Relaxed structures: amorphous La63Ti37 oxide

A learned potential made each cell by melting and quenching, and DFT then relaxed it at 0 K.

A cell of the glass, with its volume free (La24O64Ti14), relaxed in r2SCAN+rVV10:
102
Lattice="11.4966 0 0 0 11.4966 0 0 0 11.4966" pbc="T T T"
Ti 5.032 2.927 0.012
O 1.158 3.318 0.072
La 10.616 8.984 0.063
La 11.352 5.247 0.393
O 9.398 6.746 0.582
O 4.261 7.489 0.69
O 6.524 2.172 0.844
O 1.017 9.989 0.899
La 7.58 11.052 0.904
Ti 4.213 5.605 0.972
O 4.852 10.391 1.118
O 8.97 3.862 1.412
O 2.525 5.617 1.538
O 1.929 0.898 1.59
O 4.631 3.82 1.686
La 7.622 5.861 1.73
La 2.174 8.162 1.673
O 7.249 8.57 1.793
Ti 3.556 0.042 1.881
O 9.763 10.219 1.907
O 10.784 1.599 2.071
La 2.243 3.165 2.208
O 0.012 7.812 2.549
O 11.469 4.359 2.612
Ti 10.099 3.136 2.667
O 5.297 6.18 2.719
La 5.322 8.65 2.83
La 0.351 11.079 2.864
O 4.233 1.238 3.04
O 7.548 0.615 3.242
La 6.093 2.588 3.198
O 3.006 10.344 3.151
La 9.069 8.471 3.363
O 2.328 7.807 4.051
O 7.168 4.535 4.313
Ti 0.498 7.797 4.336
O 1.447 2.855 4.362
O 9.666 3.321 4.419
O 6.939 7.388 4.379
Ti 5.871 5.784 4.518
O 4.502 4.284 4.56
O 6.035 10.181 4.56
O 10.236 6.929 4.752
O 11.306 9.455 4.812
Ti 7.377 11.463 4.904
O 11.396 0.749 4.959
O 8.699 10.001 5.09
La 0.068 4.616 5.201
La 3.971 11.188 5.386
O 6.228 1.437 5.485
Ti 10.184 11.108 5.699
Ti 1.408 1.729 5.828
O 8.852 0.883 5.916
O 0.928 6.678 5.91
O 3.371 2.032 5.956
Ti 4.262 3.572 6.211
O 5.313 6.34 6.205
La 8.282 3.315 6.288
O 1.918 11.463 6.386
O 4.167 9.159 6.547
La 3.065 7.2 6.592
La 6.495 8.571 6.563
O 0.772 2.861 7.012
O 10.051 4.742 6.983
La 10.427 7.928 7.025
O 5.892 3.405 7.076
O 6.655 11.025 7.143
O 10.566 10.474 7.312
Ti 6.208 1.273 7.473
O 3.408 4.598 7.459
O 8.443 8.595 7.919
O 4.524 1.088 8.246
O 1.047 8.226 8.197
O 7.747 1.768 8.297
La 1.309 10.67 8.482
Ti 10.082 4.967 8.79
O 6.027 7.496 8.832
O 8.216 4.908 8.928
La 5.377 5.198 8.911
La 8.689 10.932 8.912
O 0.814 5.293 9.175
O 10.224 6.762 9.196
O 3.273 7.001 9.207
La 2.075 3.326 9.274
O 1.468 1.212 9.516
Ti 1.485 6.966 9.451
O 3.386 10.387 9.784
Ti 4.449 0.347 9.914
O 5.828 3.053 9.897
La 8.073 7.277 9.977
O 10.95 10.654 9.953
O 10.345 3.677 10.079
O 6.026 11.07 10.126
La 4.854 8.742 10.357
La 8.102 2.955 10.59
O 8.33 9.482 10.719
O 8.935 0.86 10.939
O 3.948 4.571 10.852
La 11.457 1.15 11.249
O 0.98 7.329 11.167
O 3.934 1.478 11.355
O 6.464 5.664 11.366

A cell of the glass, with its volume free (La24O64Ti14), relaxed in r2SCAN+rVV10:
102
Lattice="11.4488 0 0 0 11.4488 0 0 0 11.4488" pbc="T T T"
Ti 9.484 6.815 -0.001
O 6.223 0.209 0.146
La 1.832 8.145 0.28
O 11.236 1.588 0.569
O 6.378 2.954 0.55
O 0.482 10.163 0.648
O 4.243 5.307 0.697
O 3.134 11.009 0.828
La 4.318 1.929 1.058
O 8.063 6.487 1.197
O 10.894 7.176 1.164
Ti 1.446 0.083 1.447
O 9.983 3.989 1.429
O 2.01 1.895 1.764
O 1.494 4.624 1.77
O 8.579 9.653 1.948
O 5.118 8.052 1.955
La 7.596 4.245 2.11
Ti 10.175 2.138 2.164
O 8.398 2.149 2.624
La 10.8 9.386 2.656
O 10.405 0.412 2.794
O 2.378 7.96 2.902
Ti 1.874 3.262 3.037
O 3.82 3.42 3.005
La 3.762 5.964 3.012
La 7.182 7.961 2.953
La 4.047 9.944 3.026
La 11.072 5.468 3.12
O 1.506 10.847 3.1
O 4.876 0.933 3.176
O 11.411 2.854 3.407
O 6.146 5.641 3.364
La 8.066 0.136 3.82
O 6.261 9.928 3.924
O 11.072 7.537 4.235
O 8.955 4.789 4.317
O 1.661 4.899 4.298
Ti 4.161 2.048 4.441
O 2.351 2.101 4.591
O 9.652 10.097 4.672
La 0.092 0.78 5.038
O 9.352 1.895 5.169
O 7.319 7.629 5.218
La 1.757 7.986 5.304
O 4.053 6.241 5.45
O 3.736 9.422 5.399
O 4.929 3.299 5.56
Ti 9.081 3.557 5.673
La 6.223 5.597 5.68
La 9.551 8.148 5.942
O 4.346 0.653 5.962
La 6.143 9.445 6.196
O 1.547 10.604 6.242
O 7.333 0.173 6.365
La 2.519 4.276 6.374
O 0.879 2.327 6.662
O 7.516 3.705 6.661
Ti 3.302 10.823 6.703
O 10.205 4.066 7.049
O 0.032 8.46 7.075
O 10.205 0.261 7.238
O 1.962 6.465 7.164
La 5.87 2.01 7.481
O 8.251 9.42 7.745
Ti 8.514 11.256 7.735
O 6.221 7.399 7.789
O 9.016 6.762 7.871
O 4.428 9.741 7.858
O 3.562 2.79 7.962
Ti 11.428 2.896 8.064
La 3.746 7.453 8.326
O 2.739 0.061 8.506
La 0.498 10.411 8.46
O 0.98 4.234 8.622
La 0.147 6.685 8.627
La 8.471 4.539 8.845
Ti 7.712 7.759 8.828
O 7.33 0.422 9.062
Ti 2.867 1.831 9.245
O 9.98 2.802 9.449
O 6.839 2.991 9.35
O 4.496 5.562 9.415
O 0.732 1.573 9.452
O 1.374 8.493 9.494
O 10.029 11.075 9.775
O 4.496 1.386 9.995
O 7.572 6.318 10.032
O 6.68 8.915 10.153
La 4.719 10.462 10.156
Ti 10.388 1.276 10.4
O 10.239 5.524 10.363
O 9.388 8.235 10.356
Ti 3.358 4.909 10.639
O 1.863 5.942 10.594
O 3.92 8.269 10.587
Ti 6.985 1.74 10.735
O 2.74 3.156 10.728
La 8.296 10.279 11.2
O 8.7 1.368 11.31
La 0.385 3.968 11.256
La 5.748 6.968 11.323

A cell of the glass, with its volume free (La24O64Ti14), relaxed in r2SCAN+rVV10:
102
Lattice="11.4211 0 0 0 11.4211 0 0 0 11.4211" pbc="T T T"
O 7.505 1.052 0.016
La 1.293 5.35 0.122
La 8.901 10.323 0.186
O 11.299 10.178 0.252
O 4.748 2.801 0.502
O 8.946 7.901 0.476
La 4.794 8.733 0.469
O 8.378 5.063 0.593
Ti 3.377 1.591 0.702
O 2.094 3.084 0.808
O 4.793 0.19 0.928
O 3.454 6.898 0.888
O 0.356 7.602 0.896
La 8.864 2.818 1.15
O 11.155 1.249 1.313
O 11.037 3.905 1.729
O 6.205 6.594 1.668
O 2.785 9.636 1.726
La 4.404 4.896 1.801
Ti 10.164 7.821 1.818
Ti 0.809 2.562 1.993
Ti 7.782 5.746 2.205
O 2.539 1.168 2.402
O 9.664 9.555 2.435
La 0.616 10.623 2.448
O 5.943 9.301 2.45
O 1.94 5.298 2.566
O 9.655 6.264 2.622
O 7.229 4.096 2.69
La 2.353 7.642 2.802
O 8.626 1.338 3.271
La 4.245 10.914 3.28
Ti 5.971 7.697 3.456
O 0.099 7.956 3.596
O 4.504 3.168 3.747
O 0.942 2.712 3.865
La 11.373 5.095 3.859
O 4.407 6.773 3.866
O 7.48 6.806 3.918
La 8.024 10.559 4.074
Ti 2.898 2.489 4.295
O 6.075 0.361 4.543
La 7.113 2.55 4.472
O 2.813 9.479 4.561
O 11.321 11.059 4.585
O 9.736 3.803 4.901
O 6.009 8.726 4.977
O 3.221 0.922 5.119
Ti 10.589 8.203 5.181
La 10.408 1.636 5.486
O 8.976 8.954 5.565
O 2.73 3.617 5.699
O 10.34 6.481 5.699
O 7.483 4.78 5.978
O 8.617 0.336 6.145
La 3.907 8.025 6.134
La 1.619 10.792 6.227
La 5.01 4.331 6.315
La 7.412 7.271 6.432
Ti 9.208 4.648 6.548
O 0.072 8.843 6.608
O 6.198 2.315 6.75
La 5.377 0.218 6.859
O 5.368 6.38 7.149
O 2.492 6.49 7.274
O 0.291 1.037 7.384
O 0.012 4.427 7.448
O 5.648 9.141 7.455
O 9.291 3.124 7.559
La 1.964 2.871 7.749
O 3.054 9.598 7.684
La 9.491 10.206 7.756
O 3.147 0.747 7.91
O 8.993 5.901 7.942
La 0.302 6.78 7.966
O 4.049 3.89 8.391
O 8.039 8.51 8.592
O 6.997 11.112 8.621
La 7.795 1.952 8.897
Ti 6.423 9.292 9.044
Ti 10.606 3.941 9.13
Ti 3.034 10.799 9.115
La 3.914 6.449 9.168
O 10.65 8.47 9.509
O 9.605 0.036 9.632
O 5.431 1.62 9.644
O 1.337 10.216 9.573
O 0.772 3.25 9.736
O 6.518 4.203 9.794
O 4.6 10.274 9.881
Ti 4.939 3.46 10.032
O 10.727 5.496 10.016
O 1.702 7.307 9.963
O 5.85 7.646 9.952
La 8.158 6.411 10.127
La 0.191 0.889 10.285
O 9.595 2.806 10.258
O 2.662 0.87 10.644
Ti 0.577 8.752 10.578
O 3.731 4.794 10.77
Ti 5.922 0.284 10.9
O 6.738 9.974 11.004
